Relaxed point defects in TePr4O5 (P-3m1)

Each is one defect in a periodic cell, named by the atoms that it adds and removes. Nearby atoms may have rearranged, and its site needn't be the most stable one. Unless it was free, the lattice is the bulk crystal's, which may come from another functional.

One O vacancy (O34Pr28Te7, charge +2), relaxed in r2SCAN:
69
Lattice="-8.0162 -6.9422 0 -10.0203 3.4711 0 0 0 -13.4969" pbc="T T T"
Te -14.03 -3.452 -13.463
Te -12.025 -0.008 -13.473
Te -8.033 -0.017 -13.467
Te -3.997 -0.013 -13.466
Pr -8.014 -4.629 -11.447
Pr -12.003 -4.632 -11.175
Pr -14.035 -1.158 -11.174
Pr -10.015 -1.167 -11.171
Pr -6.021 -1.169 -11.175
Pr -1.999 -1.151 -11.174
Pr -8.021 2.328 -11.177
O -12.011 -2.321 -10.569
O -4.019 -2.327 -10.572
O -10.023 1.167 -10.571
O -6.009 1.157 -10.58
O -9.883 -5.72 -10.472
O -8.024 -2.464 -10.473
O -16.156 -2.235 -10.475
O -12.06 -4.615 -8.776
O -13.955 -1.17 -8.769
O -2.047 -1.216 -8.773
O -10.049 -1.094 -8.764
O -5.977 -1.132 -8.777
O -8.009 2.271 -8.783
Pr -4.033 -2.352 -8.207
Pr -11.982 -2.324 -8.207
Pr -10.034 1.199 -8.208
Pr -6.012 1.158 -8.207
Pr -10.15 -5.867 -8.093
Pr -15.894 -2.393 -8.095
Pr -8.016 -2.159 -8.093
O -8.007 -6.643 -6.987
O -9.725 -3.649 -7.009
O -6.285 -3.632 -6.998
O -14.096 -3.457 -6.769
O -8.002 -0.064 -6.763
O -3.959 0.049 -6.761
O -12.028 0.007 -6.648
Pr -12.036 -4.692 -5.256
Pr -8.014 -4.63 -5.346
Pr -13.943 -1.202 -5.292
Pr -2.086 -1.207 -5.292
Pr -10.022 -1.055 -5.292
Pr -6.059 -1.12 -5.256
Pr -7.964 2.337 -5.256
O -11.953 -2.373 -4.779
O -4.092 -2.345 -4.768
O -10.006 1.242 -4.765
O -10.035 -5.811 -4.725
O -15.998 -2.314 -4.724
O -8.031 -2.287 -4.727
O -6.014 1.156 -4.69
O -12.03 -4.646 -2.905
O -8.015 -4.629 -2.903
O -13.977 -1.168 -2.94
O -2.039 -1.194 -2.938
O -10.036 -1.111 -2.939
O -6.024 -1.145 -2.904
O -8.001 2.318 -2.903
Pr -10.011 -5.8 -2.309
Pr -16.025 -2.302 -2.308
Pr -12.009 -2.323 -2.299
Pr -8.033 -2.318 -2.31
Pr -4.022 -2.326 -2.297
Pr -10.024 1.173 -2.295
Pr -6.015 1.156 -2.226
Te -5.98 -3.45 -0.025
Te -10.053 -3.449 -0.03
Te -10.013 3.436 -0.024

One O vacancy (O34Pr28Te7, charge +1, atomic moments summing to 0.4 μB), relaxed in r2SCAN:
69
Lattice="-8.0162 -6.9422 0 -10.0203 3.4711 0 0 0 -13.4969" pbc="T T T"
Te -14.027 -3.468 -13.485
Te -12.024 -0.003 -13.492
Te -8.019 -0.002 -13.485
Te -4.007 -0.005 -13.486
Pr -8.014 -4.63 -11.324
Pr -12.014 -4.631 -11.185
Pr -14.032 -1.158 -11.188
Pr -10.014 -1.164 -11.187
Pr -6.016 -1.163 -11.184
Pr -2.001 -1.152 -11.188
Pr -8.017 2.321 -11.185
O -12.02 -2.317 -10.573
O -4.01 -2.319 -10.573
O -10.021 1.157 -10.574
O -6.011 1.156 -10.576
O -9.967 -5.758 -10.532
O -8.017 -2.378 -10.531
O -16.08 -2.284 -10.533
O -12.049 -4.615 -8.776
O -13.99 -1.155 -8.777
O -2.017 -1.19 -8.779
O -10.042 -1.132 -8.775
O -5.985 -1.143 -8.776
O -8.017 2.282 -8.779
Pr -12.011 -2.316 -8.202
Pr -4.011 -2.328 -8.201
Pr -10.027 1.167 -8.203
Pr -6.012 1.157 -8.201
Pr -10.076 -5.818 -8.149
Pr -15.972 -2.35 -8.149
Pr -8.014 -2.251 -8.147
O -8.003 -6.747 -6.865
O -9.838 -3.592 -6.88
O -6.194 -3.573 -6.879
O -14.104 -3.441 -6.76
O -8.006 -0.084 -6.757
O -3.943 0.05 -6.757
O -12.026 0.006 -6.687
Pr -12.013 -4.681 -5.283
Pr -8.016 -4.631 -5.319
Pr -13.981 -1.192 -5.304
Pr -2.057 -1.181 -5.304
Pr -10.011 -1.096 -5.304
Pr -6.062 -1.141 -5.282
Pr -7.982 2.351 -5.283
O -11.981 -2.354 -4.761
O -4.063 -2.33 -4.755
O -10.006 1.209 -4.752
O -10.029 -5.806 -4.693
O -16.009 -2.311 -4.693
O -8.027 -2.298 -4.695
O -6.012 1.157 -4.715
O -12.028 -4.641 -2.915
O -8.017 -4.63 -2.895
O -13.991 -1.164 -2.934
O -2.027 -1.186 -2.933
O -10.032 -1.125 -2.934
O -6.02 -1.148 -2.914
O -8.005 2.317 -2.914
Pr -10.015 -5.797 -2.299
Pr -16.027 -2.306 -2.299
Pr -12.012 -2.321 -2.308
Pr -8.027 -2.317 -2.3
Pr -4.019 -2.324 -2.307
Pr -10.023 1.168 -2.305
Pr -6.014 1.156 -2.268
Te -10.032 -3.47 -0.013
Te -6.002 -3.466 -0.013
Te -10.014 3.456 -0.014

One Te vacancy (O35Pr28Te6, charge +2), relaxed in r2SCAN:
69
Lattice="-8.0162 -6.9422 0 -10.0203 3.4711 0 0 0 -13.4969" pbc="T T T"
Te -9.98 -3.555 -13.491
Te -14.118 -3.459 -13.494
Pr -12.002 -4.629 -11.199
Pr -14.036 -1.172 -11.2
Pr -6.009 -1.154 -11.208
Pr -10.028 -1.133 -11.198
Pr -8.012 -4.559 -11.103
Pr -2.062 -1.187 -11.103
Pr -7.956 2.283 -11.106
O -9.958 -5.814 -10.6
O -16.085 -2.347 -10.6
O -12.022 -2.313 -10.615
O -8.023 -2.297 -10.58
O -4.014 -2.328 -10.579
O -10.021 1.227 -10.599
O -5.996 1.158 -10.58
O -11.991 -4.635 -8.819
O -8.01 -4.6 -8.751
O -14.05 -1.181 -8.82
O -6.01 -1.156 -8.833
O -10.03 -1.123 -8.82
O -7.994 2.299 -8.754
O -2.029 -1.164 -8.748
Pr -10.014 -5.779 -8.174
Pr -16.029 -2.32 -8.175
Pr -12.022 -2.312 -8.213
Pr -8.016 -2.26 -8.173
Pr -4.05 -2.342 -8.173
Pr -5.967 1.135 -8.173
Pr -10.021 1.162 -8.174
O -18.032 -3.471 -6.751
O -5.973 -3.433 -6.75
O -8.005 -0.046 -6.756
O -13.984 -3.489 -6.747
O -10.029 -3.419 -6.75
O -12.063 -0.04 -6.748
O -4.059 0.017 -6.749
Pr -12.071 -4.606 -5.327
Pr -8.009 -4.63 -5.325
Pr -10.021 -1.209 -5.327
Pr -6.01 -1.157 -5.287
Pr -2.005 -1.151 -5.326
Pr -13.985 -1.129 -5.326
Pr -8.021 2.312 -5.325
O -10.04 -5.768 -4.751
O -16.006 -2.304 -4.747
O -12.025 -2.315 -4.668
O -8.005 -2.345 -4.682
O -3.984 -2.289 -4.68
O -10.026 1.13 -4.75
O -6.045 1.166 -4.679
O -8.013 -4.695 -2.901
O -12.038 -4.628 -2.921
O -10.012 -1.171 -2.92
O -6.012 -1.157 -2.885
O -14.019 -1.143 -2.919
O -1.949 -1.121 -2.901
O -8.077 2.345 -2.899
Pr -10.077 -5.752 -2.396
Pr -15.973 -2.283 -2.395
Pr -10.022 1.09 -2.397
Pr -12.024 -2.316 -2.292
Pr -8.008 -2.334 -2.303
Pr -3.997 -2.297 -2.3
Pr -6.032 1.159 -2.301
Te -6.06 -3.554 0
Te -3.916 -0.005 -0.002
Te -11.973 0.083 0
Te -8.055 0.084 -0.002

One Te vacancy (O35Pr28Te6, charge +1, atomic moments summing to 0.3 μB), relaxed in r2SCAN:
69
Lattice="-8.0162 -6.9422 0 -10.0203 3.4711 0 0 0 -13.4969" pbc="T T T"
Pr -12.021 -4.628 -11.199
Pr -8.017 -4.615 -11.16
Pr -14.027 -1.158 -11.198
Pr -10.018 -1.153 -11.196
Pr -6.011 -1.157 -11.21
Pr -2.013 -1.164 -11.157
Pr -8.003 2.31 -11.16
O -9.996 -5.801 -10.591
O -16.058 -2.325 -10.592
O -12.022 -2.313 -10.601
O -8.017 -2.324 -10.589
O -3.999 -2.311 -10.59
O -10.018 1.186 -10.587
O -6.018 1.164 -10.591
O -12.009 -4.633 -8.81
O -8.016 -4.62 -8.775
O -14.04 -1.167 -8.808
O -6.011 -1.157 -8.828
O -2.011 -1.16 -8.77
O -10.021 -1.14 -8.81
O -8.008 2.312 -8.775
Pr -10.02 -5.785 -8.186
Pr -16.032 -2.313 -8.186
Pr -12.022 -2.313 -8.203
Pr -8.014 -2.288 -8.188
Pr -4.03 -2.326 -8.189
Pr -5.989 1.144 -8.189
Pr -10.016 1.159 -8.184
O -5.986 -3.44 -6.756
O -8.003 -0.034 -6.759
O -4.049 0.011 -6.755
O -18.033 -3.471 -6.749
O -13.99 -3.481 -6.741
O -10.031 -3.432 -6.743
O -12.049 -0.031 -6.741
Pr -12.047 -4.615 -5.31
Pr -8.017 -4.627 -5.315
Pr -10.022 -1.181 -5.31
Pr -6.011 -1.155 -5.296
Pr -2.002 -1.157 -5.313
Pr -14.005 -1.144 -5.31
Pr -8.014 2.317 -5.313
O -10.026 -5.781 -4.726
O -16.025 -2.309 -4.727
O -12.024 -2.314 -4.671
O -8.013 -2.328 -4.69
O -3.995 -2.303 -4.691
O -10.019 1.151 -4.723
O -6.025 1.163 -4.687
O -8.017 -4.654 -2.911
O -12.015 -4.633 -2.907
O -14.037 -1.159 -2.908
O -6.012 -1.156 -2.898
O -10.018 -1.145 -2.909
O -1.977 -1.144 -2.907
O -8.038 2.331 -2.907
Pr -10.03 -5.78 -2.34
Pr -16.024 -2.306 -2.341
Pr -12.024 -2.313 -2.289
Pr -8.016 -2.316 -2.303
Pr -4.008 -2.312 -2.301
Pr -10.018 1.148 -2.338
Pr -6.013 1.158 -2.299
Te -14.1 -3.454 -0.005
Te -10.003 -3.532 -0.007
Te -6.043 -3.531 -0.008
Te -3.933 -0.012 -0.008
Te -11.99 0.06 -0.005
Te -8.034 0.061 -0.007

One Pr vacancy (O35Pr27Te7, charge -3), relaxed in r2SCAN:
69
Lattice="-8.0162 -6.9422 0 -10.0203 3.4711 0 0 0 -13.4969" pbc="T T T"
Pr -12.003 -4.622 -11.214
Pr -14.065 -1.152 -11.209
Pr -10.004 -1.191 -11.212
Pr -6.014 -1.177 -11.214
Pr -1.978 -1.127 -11.212
Pr -8.028 2.324 -11.215
O -12.044 -2.307 -10.601
O -3.992 -2.301 -10.599
O -10.016 1.135 -10.601
O -6.008 1.155 -10.603
O -10.273 -5.921 -10.493
O -15.785 -2.47 -10.492
O -8.005 -2.027 -10.493
O -12.063 -4.594 -8.778
O -10.074 -1.183 -8.782
O -1.955 -1.194 -8.781
O -14.023 -1.099 -8.776
O -5.962 -1.139 -8.778
O -8.021 2.256 -8.782
Pr -10.08 -5.821 -8.234
Pr -15.972 -2.357 -8.233
Pr -12.055 -2.309 -8.2
Pr -3.987 -2.288 -8.2
Pr -8.013 -2.244 -8.233
Pr -10.005 1.125 -8.199
Pr -6.008 1.156 -8.222
O -8.015 -4.63 -7.985
O -14.077 -3.438 -6.805
O -8.025 -0.063 -6.804
O -3.949 0.025 -6.808
O -10.289 -3.337 -6.662
O -5.764 -3.296 -6.66
O -12.021 0.001 -6.685
O -9.992 3.165 -6.668
Pr -8.014 -4.625 -5.456
Pr -12.005 -4.593 -5.339
Pr -10.071 -1.207 -5.309
Pr -5.991 -1.191 -5.337
Pr -1.932 -1.177 -5.31
Pr -14.047 -1.086 -5.311
Pr -8.053 2.312 -5.337
O -9.986 -5.767 -4.787
O -16.062 -2.295 -4.786
O -8.016 -2.35 -4.781
O -6.009 1.157 -4.778
O -12.089 -2.303 -4.654
O -3.963 -2.262 -4.654
O -9.994 1.097 -4.651
O -12.018 -4.648 -2.96
O -8.015 -4.63 -2.964
O -6.031 -1.153 -2.958
O -7.999 2.33 -2.958
O -10.024 -1.199 -2.927
O -14.063 -1.131 -2.931
O -1.962 -1.137 -2.929
Pr -6.012 1.155 -2.366
Pr -9.989 -5.774 -2.325
Pr -8.023 -2.35 -2.321
Pr -16.058 -2.293 -2.325
Pr -12.033 -2.329 -2.286
Pr -4.015 -2.302 -2.285
Pr -10.004 1.156 -2.282
Te -8.016 -6.907 -0.044
Te -14.045 -3.486 -0.049
Te -9.994 -3.491 -0.04
Te -6.038 -3.491 -0.041
Te -12.026 -0.005 -0.037
Te -7.988 -0.013 -0.049
Te -4.01 0.022 -0.049

One interstitial O atom (O36Pr28Te7, charge -2), loosely relaxed in r2SCAN:
71
Lattice="-8.0162 -6.9422 0 -10.0203 3.4711 0 0 0 -13.4969" pbc="T T T"
Pr -12.119 -4.603 -11.219
Pr -9.992 -1.254 -11.219
Pr -6.009 -1.157 -11.231
Pr -13.958 -1.085 -11.22
Pr -8.011 -4.776 -11.136
Pr -1.877 -1.079 -11.137
Pr -8.143 2.384 -11.139
O -10.195 -5.685 -10.662
O -15.857 -2.213 -10.664
O -10.015 0.954 -10.667
O -12.025 -2.314 -10.584
O -7.995 -2.338 -10.596
O -3.998 -2.286 -10.599
O -6.039 1.148 -10.599
O -10.019 3.47 -9.899
O -11.989 -4.629 -8.768
O -14.046 -1.187 -8.769
O -6.01 -1.16 -8.845
O -10.036 -1.127 -8.769
O -8.02 -4.481 -8.702
O -2.127 -1.236 -8.708
O -7.882 2.243 -8.71
Pr -9.893 -5.86 -8.317
Pr -16.156 -2.39 -8.318
Pr -10.017 1.303 -8.319
Pr -4.085 -2.374 -8.202
Pr -12.024 -2.315 -8.195
Pr -8.027 -2.214 -8.2
Pr -5.92 1.114 -8.202
O -10.017 3.466 -6.829
O -13.939 -3.497 -6.679
O -10.041 -3.377 -6.679
O -6.016 -3.377 -6.693
O -12.092 -0.063 -6.678
O -4.081 -0.052 -6.698
O -7.93 -0.039 -6.699
Pr -8.02 -4.582 -5.354
Pr -2.041 -1.185 -5.353
Pr -7.976 2.294 -5.353
Pr -12.017 -4.613 -5.342
Pr -14.019 -1.172 -5.342
Pr -10.039 -1.159 -5.34
Pr -6.011 -1.158 -5.307
O -10 -5.799 -4.76
O -16.055 -2.323 -4.759
O -10.016 1.179 -4.757
O -12.023 -2.315 -4.667
O -8.032 -2.31 -4.682
O -4.001 -2.331 -4.68
O -6 1.17 -4.682
O -8.018 -4.62 -2.957
O -2.009 -1.164 -2.955
O -8.007 2.312 -2.956
O -12.006 -4.632 -2.936
O -14.039 -1.172 -2.936
O -6.011 -1.157 -2.907
O -10.028 -1.143 -2.934
Pr -10.015 -5.794 -2.359
Pr -16.041 -2.317 -2.357
Pr -10.017 1.162 -2.357
Pr -12.026 -2.317 -2.3
Pr -8.026 -2.306 -2.308
Pr -4.012 -2.329 -2.309
Pr -6 1.158 -2.309
Te -8.02 -6.938 -0.083
Te -14.073 -3.46 -0.04
Te -10.006 -3.525 -0.044
Te -6.031 -3.495 -0.027
Te -11.988 0.033 -0.041
Te -8.024 0.025 -0.025
Te -3.974 -0.004 -0.025

One interstitial Te atom (O35Pr28Te8, charge -2), loosely relaxed in r2SCAN:
71
Lattice="-8.0162 -6.9422 0 -10.0203 3.4711 0 0 0 -13.4969" pbc="T T T"
Te -14.026 -3.414 -13.473
Te -5.982 -3.513 -13.44
Pr -7.972 2.318 -11.259
Pr -12.05 -4.741 -11.246
Pr -8.091 -4.625 -11.233
Pr -1.925 -1.264 -11.197
Pr -10.092 -1.129 -11.181
Pr -6.088 -1.14 -11.216
Pr -13.753 -0.993 -11.189
O -9.847 1.184 -10.756
O -10.074 -5.799 -10.621
O -16.333 -2.469 -10.555
O -11.933 -2.544 -10.632
O -7.995 -2.335 -10.613
O -4.093 -2.082 -10.627
O -6.042 1.142 -10.59
O -11.98 -0.009 -9.946
O -12.105 -4.665 -8.828
O -8.211 -4.595 -8.835
O -9.802 -1.31 -8.766
O -5.989 -1.122 -8.765
O -1.83 -0.934 -8.829
O -8.158 2.05 -8.761
Pr -10.232 0.907 -8.355
Pr -11.691 -2.458 -8.269
Pr -3.837 -1.888 -8.283
Te -14.393 -1.285 -8.263
Pr -10.157 -5.686 -8.159
Pr -16.777 -2.788 -8.238
Pr -7.852 -2.384 -8.172
Pr -6.08 1.171 -8.162
O -3.945 0.047 -6.801
O -10.121 -3.546 -6.715
O -11.769 0.203 -6.653
O -8.301 -6.816 -6.603
O -14.056 -4.015 -6.523
O -7.969 -0.095 -6.528
O -6.475 -3.304 -6.412
Pr -1.967 -1.155 -5.259
Pr -12.117 -4.66 -5.23
Pr -8.091 -4.614 -5.203
Pr -6.174 -1.258 -5.191
Pr -14.124 -1.145 -5.216
Pr -10.057 -1.083 -5.24
Pr -7.911 2.191 -5.201
O -16.063 -2.367 -4.676
O -12.113 -2.287 -4.718
O -4.04 -2.337 -4.7
O -10.112 -5.79 -4.585
O -9.994 1.189 -4.589
O -8.193 -2.312 -4.491
O -5.997 1.024 -4.487
O -2.035 -1.181 -2.876
O -10.111 -1.127 -2.852
O -8.035 -4.662 -2.832
O -12.077 -4.601 -2.843
O -6.068 -1.255 -2.806
O -14.088 -1.166 -2.843
O -7.976 2.295 -2.827
Pr -10.071 -5.8 -2.258
Pr -16.066 -2.346 -2.26
Pr -12.072 -2.313 -2.3
Pr -4.042 -2.332 -2.288
Pr -10.03 1.173 -2.257
Pr -8.088 -2.344 -2.189
Pr -6.012 1.105 -2.179
Te -12.012 0.004 -0.069
Te -10.082 -3.474 -0.006
Te -3.999 -0.08 -0.014
Te -8.066 -0.016 -0.015
Te -0.026 0 -0.027

One interstitial Pr atom (O35Pr29Te7, charge +3), relaxed in r2SCAN:
71
Lattice="-8.0162 -6.9422 0 -10.0203 3.4711 0 0 0 -13.4969" pbc="T T T"
Pr -12.03 -4.621 -11.277
Pr -8.007 -4.558 -11.306
Pr -14.017 -1.153 -11.276
Pr -10.016 -1.166 -11.275
Pr -6.007 -1.156 -11.284
Pr -2.065 -1.183 -11.307
Pr -7.958 2.271 -11.305
O -12.022 -2.315 -10.673
O -7.979 -2.345 -10.627
O -3.994 -2.274 -10.63
O -6.052 1.144 -10.629
O -9.943 -5.823 -10.46
O -16.108 -2.36 -10.455
O -10.024 1.238 -10.459
Pr -10.017 3.47 -8.952
O -12.229 -4.574 -8.908
O -9.963 -1.366 -8.907
O -6.006 -1.157 -8.886
O -13.877 -1.008 -8.907
O -8.019 -4.685 -8.605
O -1.96 -1.121 -8.63
O -8.065 2.331 -8.623
Pr -7.907 -2.363 -8.242
Pr -12.024 -2.315 -8.231
Pr -4.009 -2.202 -8.242
Pr -6.103 1.094 -8.241
Pr -10.48 -5.554 -8.01
Pr -15.601 -2.029 -8.007
Pr -9.986 0.639 -8.01
O -5.821 -3.41 -6.888
O -8.056 -0.197 -6.887
O -4.151 0.131 -6.883
O -10.29 -3.522 -6.755
O -13.942 -3.222 -6.762
O -11.853 -0.198 -6.766
O -10.018 3.464 -6.646
Pr -8.049 -4.7 -5.32
Pr -6.012 -1.156 -5.319
Pr -1.928 -1.151 -5.317
Pr -8.062 2.376 -5.318
Pr -12.12 -4.565 -5.212
Pr -10.027 -1.273 -5.212
Pr -13.927 -1.105 -5.211
O -10.082 -5.791 -4.773
O -7.983 -2.396 -4.783
O -16.004 -2.257 -4.775
O -3.954 -2.246 -4.781
O -9.985 1.101 -4.774
O -6.098 1.17 -4.781
O -12.026 -2.312 -4.567
O -8.039 -4.673 -2.958
O -6.012 -1.157 -2.961
O -1.954 -1.156 -2.957
O -8.044 2.355 -2.957
O -12.069 -4.647 -2.88
O -9.981 -1.189 -2.88
O -14.023 -1.108 -2.879
Pr -10.037 -5.799 -2.323
Pr -7.989 -2.356 -2.328
Pr -16.035 -2.295 -2.324
Pr -3.989 -2.272 -2.327
Pr -10.001 1.145 -2.324
Pr -6.06 1.152 -2.326
Pr -12.026 -2.316 -2.217
Te -14.047 -3.474 -0.013
Te -9.999 -3.48 -0.012
Te -5.993 -3.472 -0.038
Te -12.022 0.019 -0.012
Te -8.026 -0.017 -0.039
Te -4.013 0.009 -0.038
Te -10.018 3.47 0

One interstitial Pr atom (O35Pr29Te7, charge +2, atomic moments summing to 0.6 μB), relaxed in r2SCAN:
71
Lattice="-8.0162 -6.9422 0 -10.0203 3.4711 0 0 0 -13.4969" pbc="T T T"
Pr -8.011 -4.533 -11.509
Pr -6.009 -1.174 -11.266
Pr -2.068 -1.185 -11.278
Pr -7.946 2.269 -11.287
Pr -12.001 -4.622 -11.249
Pr -14.043 -1.171 -11.248
Pr -10.019 -1.145 -11.224
O -12.011 -2.31 -10.664
O -4.008 -2.31 -10.652
O -7.994 -2.402 -10.593
O -6.026 1.122 -10.647
O -9.88 -5.729 -10.453
O -16.172 -2.272 -10.456
O -10.023 1.225 -10.489
Pr -8.016 -6.78 -9.113
O -12.207 -4.576 -8.901
O -9.956 -1.317 -8.866
O -6.022 -1.175 -8.886
O -13.89 -1.04 -8.895
O -8.036 2.364 -8.768
O -1.983 -1.083 -8.739
Pr -3.99 -2.218 -8.254
Pr -6.122 1.106 -8.261
Pr -12 -2.304 -8.233
Pr -7.937 -2.329 -8.211
O -8.02 -4.703 -7.992
Pr -9.986 0.823 -8.022
Pr -10.507 -5.605 -7.931
Pr -15.584 -2.087 -7.929
O -8.004 -0.118 -6.88
O -4.188 0.09 -6.871
O -5.658 -3.388 -6.824
O -10.412 -3.472 -6.733
O -13.933 -3.301 -6.746
O -11.912 -0.106 -6.721
O -9.996 3.164 -6.703
Pr -8.045 -4.719 -5.433
Pr -10.054 -1.273 -5.255
Pr -5.979 -1.158 -5.335
Pr -1.892 -1.207 -5.309
Pr -8.069 2.312 -5.309
Pr -12.148 -4.534 -5.222
Pr -13.944 -1.052 -5.22
O -10.072 -5.802 -4.863
O -7.989 -2.42 -4.868
O -16.02 -2.285 -4.84
O -3.941 -2.226 -4.708
O -9.975 1.05 -4.696
O -6.081 1.153 -4.742
O -12.054 -2.286 -4.566
O -8.036 -4.679 -2.98
O -6.025 -1.167 -2.963
O -12.059 -4.64 -2.887
O -9.984 -1.223 -2.903
O -14.056 -1.099 -2.885
O -1.926 -1.145 -2.943
O -8.041 2.341 -2.945
Pr -10.023 -5.79 -2.367
Pr -7.997 -2.373 -2.381
Pr -16.05 -2.304 -2.36
Pr -3.98 -2.259 -2.318
Pr -9.995 1.113 -2.305
Pr -6.052 1.143 -2.322
Pr -12.046 -2.305 -2.234
Te -10.043 -3.455 -0.061
Te -5.963 -3.454 -0.084
Te -14.053 -3.478 -0.009
Te -12.028 0.016 -0.001
Te -8.013 -0.037 -0.02
Te -4.001 0.027 -0.029
Te -10.021 3.433 -0.029

O in place of one Pr atom (O36Pr27Te7, charge +1), loosely relaxed in r2SCAN:
70
Lattice="-8.0162 -6.9422 0 -10.0203 3.4711 0 0 0 -13.4969" pbc="T T T"
Te -8.029 -6.786 -13.483
Te -6.122 -3.444 -13.492
Te -8.903 -4.144 -13.226
Pr -2.01 -1.213 -11.153
Pr -12.071 -4.566 -11.122
Pr -14.108 -1.176 -11.131
Pr -10.024 -1.22 -11.111
Pr -6.017 -1.114 -11.138
Pr -8.031 2.306 -11.141
O -10.158 -5.865 -10.578
O -12.088 -2.282 -10.614
O -4.006 -2.304 -10.61
O -10.068 1.096 -10.624
O -6.035 1.177 -10.591
O -15.845 -2.478 -10.51
O -7.993 -2.014 -10.538
O -9.761 -4.437 -10.263
O -12.137 -4.643 -8.763
O -10.071 -1.188 -8.776
O -5.981 -1.158 -8.772
O -14.042 -1.115 -8.758
O -1.989 -1.121 -8.801
O -8.059 2.236 -8.795
Pr -8.018 -2.303 -8.264
Pr -10.044 -5.692 -8.188
Pr -15.981 -2.392 -8.221
Pr -12.063 -2.335 -8.2
Pr -3.998 -2.287 -8.191
Pr -10.048 1.128 -8.191
Pr -6.054 1.135 -8.182
O -7.946 -4.643 -7.907
O -14.073 -3.489 -6.796
O -8.029 -0.032 -6.774
O -10.289 -3.378 -6.731
O -12.019 0.021 -6.744
O -4.025 0.013 -6.742
O -9.987 3.16 -6.67
O -5.761 -3.297 -6.643
Pr -7.947 -4.63 -5.491
Pr -12.059 -4.597 -5.384
Pr -10.062 -1.228 -5.391
Pr -5.962 -1.157 -5.395
Pr -1.941 -1.168 -5.399
Pr -14.047 -1.074 -5.38
Pr -8.056 2.269 -5.363
O -9.981 -5.755 -4.855
O -16.017 -2.322 -4.792
O -8.012 -2.342 -4.817
O -12.098 -2.292 -4.709
O -3.942 -2.26 -4.685
O -10.021 1.051 -4.685
O -6.02 1.174 -4.717
O -7.965 -4.637 -2.976
O -6.006 -1.153 -2.96
O -1.953 -1.122 -2.97
O -11.974 -4.61 -2.949
O -10.031 -1.253 -2.928
O -14.052 -1.104 -2.944
O -8.057 2.315 -2.929
Pr -9.98 -5.78 -2.529
Pr -7.983 -2.316 -2.497
Pr -16.008 -2.317 -2.438
Pr -12.083 -2.3 -2.407
Pr -3.976 -2.25 -2.403
Pr -10.036 1.103 -2.406
Pr -6.012 1.172 -2.374
Te -8.112 -0.024 -0.073
Te -13.983 -3.475 -0.046
Te -12.095 -0.025 -0.042
Te -3.931 0.097 -0.043

O in place of one Pr atom (O36Pr27Te7, charge -1), relaxed in r2SCAN:
70
Lattice="-8.0162 -6.9422 0 -10.0203 3.4711 0 0 0 -13.4969" pbc="T T T"
Te -17.984 -3.435 -13.491
Te -12.207 -0.005 -13.494
Te -10.022 -3.493 -13.422
Te -6.027 -3.5 -13.417
Pr -12.021 -4.68 -11.057
Pr -10.017 -1.164 -11.088
Pr -6.017 -1.159 -11.096
Pr -1.996 -1.137 -11.141
Pr -8.023 2.306 -11.142
Pr -14.031 -1.207 -11.034
O -10.027 1.14 -10.554
O -12.022 -2.34 -10.508
O -4.011 -2.331 -10.532
O -8.021 -2.067 -10.473
O -6.015 1.145 -10.523
O -10.257 -5.934 -10.436
O -15.78 -2.491 -10.437
O -12.062 -4.622 -8.694
O -10.063 -1.183 -8.706
O -5.984 -1.155 -8.712
O -1.97 -1.208 -8.728
O -14.013 -1.131 -8.661
O -8.034 2.237 -8.747
Pr -10.067 -5.84 -8.172
Pr -15.995 -2.394 -8.171
Pr -8.014 -2.293 -8.193
Pr -12.035 -2.339 -8.105
Pr -3.994 -2.289 -8.136
Pr -10.014 1.13 -8.144
Pr -6.026 1.152 -8.131
O -8.013 -4.657 -7.985
O -14.085 -3.515 -6.76
O -3.986 0.011 -6.76
O -8.012 -0.043 -6.722
O -10.254 -3.366 -6.632
O -5.805 -3.322 -6.62
O -11.997 0.014 -6.646
O -9.983 3.172 -6.641
Pr -8.013 -4.64 -5.45
Pr -12.005 -4.625 -5.32
Pr -10.056 -1.193 -5.325
Pr -6.007 -1.181 -5.342
Pr -1.921 -1.194 -5.307
Pr -14.065 -1.089 -5.328
Pr -8.036 2.285 -5.307
O -9.991 -5.795 -4.761
O -8.025 -2.354 -4.779
O -16.045 -2.322 -4.764
O -12.098 -2.302 -4.686
O -3.966 -2.266 -4.668
O -5.997 1.148 -4.707
O -9.992 1.098 -4.608
O -8.001 -4.658 -3.001
O -11.989 -4.631 -2.923
O -10.028 -1.204 -2.919
O -6.047 -1.169 -2.943
O -1.974 -1.152 -2.905
O -14.073 -1.122 -2.922
O -7.998 2.316 -2.905
Pr -9.978 -5.798 -2.351
Pr -8.024 -2.352 -2.389
Pr -16.051 -2.324 -2.363
Pr -12.047 -2.292 -2.373
Pr -4.019 -2.265 -2.355
Pr -10.007 1.144 -2.274
Pr -5.998 1.145 -2.335
O -8.021 -3.783 -0.391
Te -13.855 -3.502 -0.001
Te -8.035 -0.087 -0.005
Te -4.016 -0.017 -0.02
